Relaxed crystal structures

TiPt5Cu4 (Cmmm), relaxed in r2SCAN:
{"group": "Cmmm", "cell": {"a": 3.93, "b": 17.805, "c": 3.915}, "sites": [["Ti", "2a", 0, 0, 0], ["Pt", "2c", 0.5, 0, 0.5], ["Pt", "4i", 0, 0.3922, 0], ["Pt", "4j", 0, 0.1082, 0.5], ["Cu", "4i", 0, 0.2081, 0], ["Cu", "4j", 0, 0.2929, 0.5]]}

TiPt5Hg2 (I4/mmm), relaxed in r2SCAN:
{"group": "I4/mmm", "cell": {"a": 4.017, "c": 16.309}, "sites": [["Ti", "2a", 0, 0, 0], ["Pt", "2b", 0, 0, 0.5], ["Pt", "8g", 0, 0.5, 0.1139], ["Hg", "4e", 0, 0, 0.258]]}

Ti3Pt7Cu4 (Cmmm), relaxed in r2SCAN:
{"group": "Cmmm", "cell": {"a": 3.868, "b": 26.266, "c": 3.888}, "sites": [["Ti", "2a", 0, 0, 0], ["Ti", "4i", 0, 0.1502, 0], ["Pt", "2c", 0.5, 0, 0.5], ["Pt", "4i", 0, 0.4242, 0], ["Pt", "4j", 0, 0.0758, 0.5], ["Pt", "4j", 0, 0.3487, 0.5], ["Cu", "4i", 0, 0.2803, 0], ["Cu", "4j", 0, 0.2198, 0.5]]}

Ti3Pt7Au4 (Cmmm), relaxed in r2SCAN:
{"group": "Cmmm", "cell": {"a": 3.936, "b": 28.425, "c": 3.942}, "sites": [["Ti", "2a", 0, 0, 0], ["Ti", "4i", 0, 0.1374, 0], ["Pt", "2c", 0.5, 0, 0.5], ["Pt", "4i", 0, 0.4312, 0], ["Pt", "4j", 0, 0.0689, 0.5], ["Pt", "4j", 0, 0.3636, 0.5], ["Au", "4i", 0, 0.2905, 0], ["Au", "4j", 0, 0.2097, 0.5]]}

TiPt6Sb (R-3m), relaxed in r2SCAN:
{"group": "R-3m", "cell": {"a": 5.63, "c": 27.788}, "sites": [["Ti", "6c", 0, 0, 0.3719], ["Sb", "6c", 0, 0, 0.1256], ["Pt", "18h", 0.4971, 0.5029, 0.3725], ["Pt", "18h", 0.4972, 0.5028, 0.1219]]}

TiPt6Sn (R-3m), relaxed in r2SCAN:
{"group": "R-3m", "cell": {"a": 5.623, "c": 27.531}, "sites": [["Ti", "6c", 0, 0, 0.3733], ["Sn", "6c", 0, 0, 0.1253], ["Pt", "18h", 0.497, 0.503, 0.373], ["Pt", "18h", 0.4971, 0.5029, 0.1227]]}

TiPt6In2 (P-3m1), relaxed in r2SCAN:
{"group": "P-3m1", "cell": {"a": 5.574, "c": 11.423}, "sites": [["Ti", "2d", "1/3", "2/3", 0.1027], ["Pt", "6i", 0.8312, 0.1688, 0.0958], ["Pt", "6i", 0.5007, 0.4993, 0.301], ["In", "2c", 0, 0, 0.3064], ["In", "2d", "1/3", "2/3", 0.4969]]}

TiPt6Bi (R-3m), no spin, relaxed in r2SCAN:
{"group": "R-3m", "cell": {"a": 5.475, "c": 32.043}, "sites": [["Ti", "6c", 0, 0, 0.3701], ["Bi", "6c", 0, 0, 0.1422], ["Pt", "18h", 0.4997, 0.5003, 0.3677], ["Pt", "18h", 0.4999, 0.5001, 0.1053]]}

TiPt6Sb (R-3m), no spin, relaxed in r2SCAN:
{"group": "R-3m", "cell": {"a": 5.629, "c": 27.803}, "sites": [["Ti", "6c", 0, 0, 0.3718], ["Sb", "6c", 0, 0, 0.1257], ["Pt", "18h", 0.4971, 0.5029, 0.3725], ["Pt", "18h", 0.4972, 0.5028, 0.1218]]}

Ti4Pt15Bi (R-3m), relaxed in r2SCAN:
{"group": "R-3m", "cell": {"a": 5.532, "c": 71.888}, "sites": [["Ti", "6c", 0, 0, 0.0477], ["Ti", "6c", 0, 0, 0.221], ["Ti", "6c", 0, 0, 0.3173], ["Ti", "6c", 0, 0, 0.4136], ["Pt", "18h", 0.1665, 0.8335, 0.2863], ["Pt", "18h", 0.1657, 0.8343, 0.5571], ["Pt", "18h", 0.1663, 0.8337, 0.9216], ["Pt", "18h", 0.1666, 0.8334, 0.1918], ["Pt", "18h", 0.1665, 0.8335, 0.651], ["Bi", "6c", 0, 0, 0.1565]]}

TiPt6Bi (R-3m), no spin, relaxed in r2SCAN:
{"group": "R-3m", "cell": {"a": 5.511, "c": 31.083}, "sites": [["Ti", "6c", 0, 0, 0.296], ["Bi", "6c", 0, 0, 0.143], ["Pt", "18h", 0.1661, 0.8339, 0.2249], ["Pt", "18h", 0.4991, 0.5009, 0.298]]}

TiPt6Sn (P4/mmm), relaxed in r2SCAN:
{"group": "P4/mmm", "cell": {"a": 3.968, "c": 7.976}, "sites": [["Ti", "1a", 0, 0, 0], ["Pt", "1c", 0.5, 0.5, 0], ["Pt", "1d", 0.5, 0.5, 0.5], ["Pt", "4i", 0, 0.5, 0.2378], ["Sn", "1b", 0, 0, 0.5]]}

TiPt6Sn (P4/mmm), relaxed in r2SCAN:
{"group": "P4/mmm", "cell": {"a": 3.968, "c": 15.947}, "sites": [["Pt", "2f", 0, 0.5, 0], ["Ti", "2g", 0, 0, 0.1224], ["Pt", "2h", 0.5, 0.5, 0.1208], ["Pt", "4i", 0, 0.5, 0.2398], ["Sn", "2g", 0, 0, 0.372], ["Pt", "2h", 0.5, 0.5, 0.3709], ["Pt", "2e", 0, 0.5, 0.5]]}
